Relaxed structures from a DFT study of Mn on Ga's site at the P core of the 30° Shockley partial in GaP (F-43m)

They can include metastable forms and reference structures, such as a clean host or a free molecule. Learned potentials proposed many of the starting structures, and made any amorphous part.

The defect in the dipole's cell (Ga287MnP288, charge -3, net moment 5 μB), relaxed in r2SCAN:
576
Lattice="20.6184 -18.908 0.9328 19.5518 18.908 -0.8187 0 0 15.4207" pbc="T T T"
P 12.017 9.047 -0.361
Ga 27.63 9.87 -0.259
P 16.528 5.891 -0.191
Ga 18.755 6.672 -0.153
Ga 25.441 6.69 -0.194
P 18.743 9.034 -0.161
P 25.42 9.046 -0.19
Ga 14.259 9.821 -0.235
P 14.289 12.189 -0.204
P 23.225 5.895 -0.148
Ga 20.971 9.823 -0.148
P 20.985 12.184 -0.108
Ga 16.532 12.968 -0.127
Ga 23.212 12.982 -0.125
P 16.596 15.33 -0.04
P 23.254 15.339 -0.047
Ga 18.841 16.13 -0.01
Ga 25.826 -2.744 0.219
Ga 12.458 -2.735 0.265
P 30.427 -3.447 0.381
Ga 10.305 -5.905 0.519
Ga 30.41 -5.836 0.47
P 8.082 -6.701 0.601
P 10.28 -3.581 0.579
Ga 5.93 -2.754 0.727
Ga 32.695 -2.702 0.824
P 6.061 -0.393 0.875
Ga 3.881 0.398 0.958
P 39.634 -0.409 1.064
Ga 37.437 0.394 1.12
P 32.866 -0.356 1.23
P 4.07 2.767 1.16
Ga 6.343 3.533 1.223
P 6.388 5.908 1.307
Ga 33.164 3.606 1.443
P 10.896 2.668 1.524
P 33.201 5.952 1.479
Ga 8.647 6.659 1.47
Ga 10.894 9.856 1.542
P 30.951 2.889 1.609
P 13.144 5.858 1.631
Ga 28.758 6.741 1.615
P 28.747 9.082 1.641
Ga 13.121 3.463 1.684
P 26.559 5.907 1.724
Ga 15.374 6.656 1.72
P 15.38 9.028 1.705
Ga 24.302 9.824 1.747
Mn 10.838 0.211 1.769
P 17.715 2.74 1.816
P 24.404 2.75 1.832
Ga 19.932 3.526 1.835
Ga 26.611 3.546 1.773
P 19.88 5.886 1.782
Ga 22.102 6.673 1.78
P 22.081 9.031 1.776
Ga 17.615 9.813 1.764
P 17.638 12.178 1.803
P 24.304 12.175 1.788
Ga 19.872 12.97 1.827
P 28.887 -0.388 1.877
Ga 24.532 0.39 1.927
P 19.923 15.331 1.91
Ga 22.157 16.137 1.899
P 15.668 -0.409 1.986
P 22.325 -0.403 1.958
Ga 17.855 0.38 1.959
P 18.009 -16.145 2.123
Ga 20.236 -15.348 2.091
P 20.235 -3.545 2.092
Ga 15.762 -2.761 2.112
Ga 22.454 -2.76 2.096
P 20.299 -12.986 2.163
Ga 15.866 -12.181 2.223
Ga 22.534 -12.2 2.171
P 15.871 -9.829 2.244
P 22.553 -9.836 2.196
Ga 24.79 -9.054 2.236
Ga 18.09 -9.043 2.199
P 18.07 -6.688 2.179
P 24.78 -6.689 2.209
Ga 20.29 -5.902 2.162
P 13.566 -3.559 2.198
P 26.974 -3.533 2.188
Ga 29.205 -2.708 2.232
Ga 30.939 0.631 2.239
Ga 13.616 -5.901 2.255
Ga 27.016 -5.896 2.277
P 29.279 -9.86 2.373
Ga 11.424 -9.063 2.371
P 11.416 -6.727 2.405
P 31.534 -6.666 2.432
Ga 6.969 -5.928 2.547
Ga 33.787 -5.914 2.646
P 6.985 -3.594 2.623
Ga 9.178 -2.721 2.573
P 33.84 -3.55 2.733
Ga 36.107 -2.78 2.828
P 2.731 -0.401 2.862
Ga 7.184 0.34 2.864
Ga 0.539 0.398 2.91
P 36.334 -0.42 3.031
Ga 34.144 0.362 3.128
P 7.441 2.717 3.155
P 9.207 -0.548 3.35
P 34.246 2.752 3.328
Ga 9.747 3.409 3.397
P 9.758 5.825 3.429
Ga 32.099 6.726 3.428
Ga 29.884 3.701 3.548
P 29.858 6.022 3.543
Ga 11.995 6.64 3.528
P 12.011 9.032 3.494
P 14.323 2.694 3.649
Ga 14.251 9.816 3.62
Ga 27.633 9.838 3.591
P 27.725 2.76 3.694
Ga 16.543 3.502 3.716
P 16.515 5.872 3.66
P 23.226 5.89 3.705
Ga 18.744 6.66 3.701
Ga 25.442 6.684 3.658
P 18.735 9.023 3.693
P 25.416 9.036 3.662
Ga 20.963 9.814 3.706
P 14.277 12.189 3.653
P 20.975 12.175 3.745
Ga 16.52 12.966 3.732
Ga 23.201 12.972 3.726
Ga 27.801 0.377 3.82
P 21.07 2.742 3.771
Ga 23.281 3.531 3.753
P 16.575 15.329 3.826
P 23.237 15.329 3.808
Ga 18.817 16.13 3.85
P 12.278 -0.469 3.862
P 19.007 -0.405 3.887
P 25.606 -0.403 3.893
Ga 14.462 0.317 3.889
Ga 21.205 0.384 3.875
P 21.328 -16.14 4.013
Ga 23.575 -15.347 4.022
P 16.903 -3.553 4.04
P 23.589 -3.549 4.047
Ga 19.108 -2.761 4.01
Ga 16.903 -15.351 4.067
P 16.963 -12.987 4.134
P 23.643 -12.981 4.1
Ga 19.187 -12.198 4.099
P 19.202 -9.836 4.124
Ga 21.43 -9.05 4.12
P 21.414 -6.69 4.099
Ga 16.953 -5.905 4.109
Ga 23.644 -5.908 4.122
Ga 25.816 -2.754 4.082
Ga 25.892 -12.205 4.159
P 25.916 -9.832 4.178
Ga 14.761 -9.048 4.184
P 14.743 -6.701 4.169
P 28.172 -6.665 4.23
P 30.441 -3.443 4.232
Ga 12.465 -2.767 4.151
P 12.548 -9.845 4.272
Ga 28.162 -9.047 4.276
Ga 30.414 -5.834 4.323
P 8.078 -6.731 4.449
Ga 10.311 -5.972 4.365
P 10.294 -3.654 4.41
Ga 5.911 -2.765 4.568
Ga 32.731 -2.734 4.667
P 5.961 -0.401 4.744
Ga 31.007 0.627 4.72
Ga 3.804 0.405 4.831
P 39.577 -0.407 4.937
Ga 37.38 0.394 5.003
P 4.052 2.769 5.019
P 33.055 -0.413 5.075
Ga 6.33 3.533 5.063
P 6.381 5.905 5.165
Ga 33.184 3.609 5.279
P 33.209 5.954 5.337
Ga 8.642 6.651 5.318
P 10.916 2.627 5.418
P 30.986 2.871 5.426
Ga 10.892 9.852 5.394
Ga 13.158 3.456 5.539
P 13.137 5.846 5.485
Ga 28.754 6.738 5.497
P 28.746 9.075 5.508
Ga 26.603 3.546 5.61
P 19.88 5.883 5.634
P 26.554 5.905 5.581
Ga 15.373 6.645 5.57
Ga 22.102 6.668 5.632
P 15.375 9.018 5.557
P 22.077 9.026 5.629
Ga 17.611 9.805 5.617
Ga 24.299 9.812 5.599
P 24.294 12.163 5.638
P 29.063 -0.339 5.723
P 17.718 2.737 5.662
P 24.397 2.748 5.687
Ga 19.935 3.523 5.685
P 17.634 12.169 5.655
Ga 19.865 12.963 5.68
Ga 22.138 16.131 5.748
P 15.696 -0.418 5.803
P 22.306 -0.406 5.828
Ga 11.131 0.257 5.792
Ga 17.879 0.379 5.797
Ga 24.503 0.389 5.806
P 19.911 15.324 5.762
Ga 20.222 -15.346 5.95
P 17.992 -16.144 5.983
P 20.292 -12.983 6.02
Ga 22.527 -12.195 6.027
P 18.071 -6.69 6.04
Ga 20.29 -5.905 6.021
P 13.601 -3.597 6.047
P 20.234 -3.548 5.954
P 26.995 -3.516 6.04
Ga 15.787 -2.77 5.966
Ga 22.452 -2.762 5.956
Ga 15.871 -12.181 6.077
P 15.873 -9.829 6.104
P 22.552 -9.83 6.052
Ga 18.092 -9.045 6.058
Ga 24.79 -9.047 6.094
P 24.786 -6.681 6.065
Ga 13.633 -5.938 6.112
Ga 27.025 -5.884 6.131
Ga 29.233 -2.676 6.08
P 29.277 -9.867 6.228
Ga 11.435 -9.106 6.223
P 11.439 -6.782 6.242
P 31.53 -6.669 6.289
Ga 6.961 -5.961 6.39
Ga 9.183 -2.907 6.361
Ga 33.78 -5.914 6.51
P 6.955 -3.622 6.468
P 33.825 -3.548 6.612
Ga 36.087 -2.769 6.696
P 2.678 -0.406 6.721
Ga 7.052 0.375 6.685
Ga 0.506 0.403 6.765
P 36.263 -0.404 6.929
P 9.142 -0.613 7.003
P 7.447 2.717 7.003
Ga 34.056 0.42 7.05
P 34.231 2.786 7.197
Ga 9.761 3.418 7.28
P 9.76 5.823 7.279
Ga 32.096 6.715 7.292
P 12.011 9.032 7.347
Ga 29.891 3.595 7.385
P 29.874 5.95 7.393
Ga 12.001 6.643 7.383
Ga 27.626 9.84 7.446
P 14.359 2.72 7.51
P 27.707 2.775 7.541
P 16.525 5.884 7.515
Ga 25.439 6.678 7.516
P 18.737 9.028 7.548
P 25.414 9.032 7.517
Ga 14.254 9.811 7.473
P 14.283 12.182 7.506
Ga 27.878 0.423 7.615
P 21.068 2.742 7.627
Ga 16.578 3.519 7.569
Ga 23.281 3.532 7.61
P 23.222 5.89 7.561
Ga 18.754 6.666 7.555
Ga 20.965 9.814 7.561
P 20.972 12.174 7.6
Ga 16.525 12.963 7.585
Ga 23.198 12.964 7.578
P 12.432 -0.455 7.722
P 25.667 -0.39 7.721
Ga 14.593 0.363 7.71
Ga 21.188 0.383 7.742
P 16.585 15.325 7.674
P 23.219 15.321 7.654
Ga 18.826 16.128 7.708
P 18.987 -0.405 7.753
P 21.321 -16.138 7.868
Ga 16.9 -15.346 7.931
Ga 23.566 -15.34 7.878
P 16.901 -3.553 7.905
P 23.598 -3.542 7.901
Ga 19.108 -2.761 7.872
Ga 25.826 -2.744 7.929
P 16.961 -12.984 7.994
P 23.637 -12.977 7.957
Ga 19.186 -12.196 7.958
Ga 25.888 -12.208 8.016
P 19.204 -9.835 7.982
P 25.914 -9.835 8.034
Ga 14.758 -9.057 8.047
Ga 21.432 -9.049 7.977
P 14.741 -6.708 8.04
P 21.419 -6.688 7.955
Ga 16.952 -5.908 7.971
Ga 23.648 -5.903 7.977
Ga 12.496 -2.805 7.967
P 12.541 -9.848 8.148
Ga 28.16 -9.05 8.13
P 28.168 -6.668 8.086
P 30.426 -3.448 8.092
Ga 10.328 -6.051 8.184
Ga 30.409 -5.837 8.179
P 10.347 -3.744 8.188
P 8.076 -6.733 8.297
Ga 5.883 -2.787 8.415
Ga 32.695 -2.703 8.535
P 5.905 -0.413 8.57
Ga 3.757 0.416 8.665
P 39.601 -0.412 8.803
Ga 37.414 0.394 8.846
P 32.869 -0.356 8.943
P 4.055 2.771 8.869
Ga 6.341 3.524 8.927
P 6.384 5.898 9.02
Ga 33.164 3.604 9.161
P 33.202 5.95 9.205
Ga 8.645 6.648 9.176
Ga 10.893 9.852 9.25
P 9.201 -0.608 9.305
P 10.979 2.685 9.281
P 30.951 2.889 9.323
P 13.157 5.881 9.341
Ga 28.759 6.739 9.327
Ga 13.206 3.509 9.401
P 26.559 5.907 9.436
Ga 15.393 6.665 9.429
P 15.384 9.033 9.415
P 28.746 9.082 9.354
P 17.721 2.743 9.524
P 24.404 2.751 9.542
Ga 19.94 3.527 9.543
Ga 26.612 3.546 9.485
P 19.883 5.887 9.491
Ga 22.105 6.674 9.489
P 22.082 9.032 9.485
Ga 17.62 9.816 9.474
Ga 24.305 9.821 9.454
P 17.64 12.179 9.514
P 24.304 12.175 9.489
Ga 19.873 12.969 9.539
P 28.888 -0.388 9.589
Ga 11.316 0.347 9.597
Ga 24.537 0.392 9.639
P 19.923 15.33 9.622
Ga 22.156 16.132 9.612
P 15.662 -0.406 9.69
P 22.331 -0.402 9.671
Ga 17.861 0.384 9.667
P 18 -16.145 9.838
Ga 20.225 -15.345 9.808
P 20.24 -3.547 9.809
Ga 15.778 -2.763 9.826
Ga 22.459 -2.76 9.81
P 20.293 -12.983 9.878
Ga 15.867 -12.186 9.938
Ga 22.526 -12.196 9.888
P 22.55 -9.833 9.909
Ga 24.786 -9.05 9.949
Ga 18.093 -9.047 9.915
P 18.075 -6.691 9.897
P 24.779 -6.686 9.921
Ga 20.294 -5.904 9.877
P 13.58 -3.568 9.914
P 26.973 -3.531 9.898
Ga 29.205 -2.707 9.942
P 15.874 -9.835 9.964
Ga 13.62 -5.919 9.97
Ga 27.015 -5.893 9.986
Ga 9.211 -2.877 10.044
Ga 30.94 0.631 9.953
P 29.278 -9.869 10.08
Ga 11.426 -9.069 10.096
P 11.414 -6.729 10.13
P 31.533 -6.67 10.141
Ga 6.972 -5.944 10.242
P 6.985 -3.6 10.296
Ga 33.785 -5.916 10.356
P 33.837 -3.552 10.445
Ga 7.228 0.372 10.375
Ga 36.104 -2.782 10.544
P 2.72 -0.407 10.597
Ga 0.53 0.4 10.642
P 36.328 -0.423 10.758
Ga 34.14 0.359 10.848
P 7.506 2.707 10.844
P 34.245 2.749 11.045
P 9.773 5.838 11.133
Ga 9.801 3.437 11.158
Ga 12.012 6.656 11.247
Ga 32.095 6.74 11.15
P 12.016 9.042 11.204
Ga 29.885 3.705 11.261
P 29.857 6.028 11.258
Ga 14.258 9.823 11.331
Ga 27.638 9.858 11.301
P 14.354 2.74 11.376
P 27.726 2.763 11.406
Ga 16.581 3.523 11.433
P 16.529 5.889 11.373
P 23.23 5.896 11.416
Ga 18.758 6.671 11.412
Ga 25.446 6.694 11.369
P 18.745 9.034 11.404
P 25.422 9.05 11.372
Ga 20.974 9.823 11.417
P 14.282 12.194 11.364
Ga 16.526 12.969 11.445
Ga 23.22 12.981 11.436
Ga 27.802 0.38 11.532
P 21.072 2.746 11.483
Ga 23.284 3.536 11.464
P 20.99 12.185 11.455
P 16.583 15.331 11.538
P 23.272 15.341 11.507
P 12.286 -0.415 11.615
P 19.006 -0.402 11.595
P 25.609 -0.401 11.605
Ga 14.498 0.381 11.588
Ga 21.207 0.387 11.584
Ga 18.828 16.129 11.566
P 21.329 -16.139 11.725
Ga 23.577 -15.347 11.738
Ga 19.108 -2.759 11.723
Ga 16.901 -15.351 11.784
P 23.641 -12.981 11.813
Ga 19.186 -12.198 11.815
P 19.204 -9.836 11.839
Ga 21.431 -9.05 11.835
P 21.416 -6.69 11.813
Ga 16.952 -5.903 11.822
Ga 23.645 -5.906 11.834
P 16.9 -3.549 11.758
P 23.592 -3.547 11.761
Ga 12.446 -2.767 11.828
Ga 25.818 -2.752 11.793
P 16.964 -12.988 11.85
Ga 25.89 -12.206 11.871
P 25.916 -9.832 11.886
Ga 14.76 -9.046 11.898
P 14.74 -6.699 11.887
P 28.171 -6.662 11.937
P 30.44 -3.444 11.942
P 12.541 -9.825 12.005
Ga 28.161 -9.044 11.98
Ga 10.28 -5.874 12.047
Ga 30.414 -5.834 12.032
P 10.233 -3.507 12.061
P 8.075 -6.703 12.158
Ga 5.958 -2.767 12.277
Ga 32.729 -2.735 12.378
P 6.178 -0.405 12.378
Ga 31.004 0.628 12.434
Ga 3.952 0.391 12.479
P 39.59 -0.409 12.666
Ga 37.389 0.394 12.726
P 4.091 2.761 12.713
P 33.049 -0.414 12.791
Ga 6.362 3.52 12.778
P 6.396 5.899 12.86
Ga 33.183 3.611 12.991
P 33.209 5.956 13.049
Ga 8.646 6.673 13.024
P 30.985 2.873 13.138
Ga 10.896 9.859 13.106
P 10.957 2.697 13.157
P 13.156 5.883 13.202
Ga 28.755 6.757 13.209
P 28.744 9.099 13.221
Ga 13.189 3.505 13.274
Ga 26.604 3.554 13.321
P 19.886 5.891 13.347
P 26.557 5.916 13.292
Ga 15.39 6.668 13.287
Ga 22.108 6.678 13.344
P 15.387 9.036 13.269
P 22.087 9.037 13.341
Ga 17.623 9.818 13.329
Ga 24.309 9.831 13.313
P 29.061 -0.339 13.435
P 17.723 2.746 13.383
P 24.398 2.753 13.399
Ga 19.941 3.53 13.4
P 17.648 12.181 13.366
P 24.313 12.186 13.353
Ga 19.883 12.973 13.391
P 15.676 -0.403 13.509
P 22.305 -0.403 13.537
Ga 17.868 0.385 13.496
Ga 24.503 0.393 13.517
P 19.943 15.334 13.47
Ga 22.182 16.14 13.459
Ga 11.184 0.344 13.562
P 17.998 -16.145 13.696
Ga 20.229 -15.348 13.664
P 20.296 -12.985 13.733
Ga 22.531 -12.197 13.743
Ga 20.29 -5.902 13.732
P 20.233 -3.545 13.665
Ga 15.76 -2.758 13.67
Ga 22.451 -2.76 13.667
Ga 15.871 -12.178 13.79
P 15.873 -9.826 13.816
P 22.555 -9.832 13.764
Ga 18.092 -9.042 13.769
Ga 24.793 -9.048 13.804
P 18.07 -6.687 13.751
P 24.788 -6.681 13.775
Ga 13.614 -5.906 13.812
Ga 27.026 -5.884 13.841
P 13.562 -3.564 13.753
P 26.996 -3.516 13.751
Ga 29.233 -2.676 13.791
P 29.278 -9.852 13.928
Ga 11.413 -9.024 13.935
P 11.392 -6.673 13.959
P 31.532 -6.664 13.998
Ga 6.98 -5.918 14.114
Ga 9.2 -2.731 14.107
Ga 33.784 -5.911 14.221
P 7 -3.578 14.188
P 33.828 -3.546 14.322
Ga 36.091 -2.769 14.407
P 2.801 -0.399 14.402
Ga 7.249 0.39 14.393
Ga 0.594 0.396 14.459
P 36.263 -0.405 14.641
P 9.332 -0.49 14.668
P 7.473 2.753 14.717
Ga 34.056 0.42 14.761
P 34.234 2.785 14.905
Ga 9.767 3.488 15.018
P 9.76 5.877 14.976
Ga 32.09 6.734 14.992
Ga 29.89 3.6 15.094
P 29.873 5.956 15.1
Ga 12.005 6.661 15.104
P 14.356 2.726 15.233
Ga 27.876 0.425 15.325
P 21.068 2.745 15.341
P 27.707 2.778 15.25
Ga 16.568 3.526 15.289
Ga 23.281 3.536 15.322
P 25.665 -0.39 15.431
Ga 14.573 0.36 15.439
Ga 21.18 0.385 15.447
P 12.428 -0.409 15.456
P 18.976 -0.401 15.456
P 21.346 -16.141 15.572
Ga 23.593 -15.355 15.584
Ga 16.903 -15.346 15.641
P 16.886 -3.546 15.606
P 23.598 -3.542 15.611
Ga 19.095 -2.757 15.576
P 16.964 -12.984 15.703
P 23.651 -12.987 15.662
Ga 19.188 -12.196 15.668
Ga 25.9 -12.213 15.72
P 19.206 -9.834 15.691
P 25.919 -9.838 15.739
Ga 21.433 -9.048 15.687
P 14.728 -6.692 15.737
P 21.419 -6.687 15.665
Ga 16.941 -5.9 15.674
Ga 23.649 -5.903 15.687
P 12.532 -9.824 15.838
Ga 14.752 -9.041 15.751
Ga 28.163 -9.049 15.839
P 28.17 -6.667 15.796
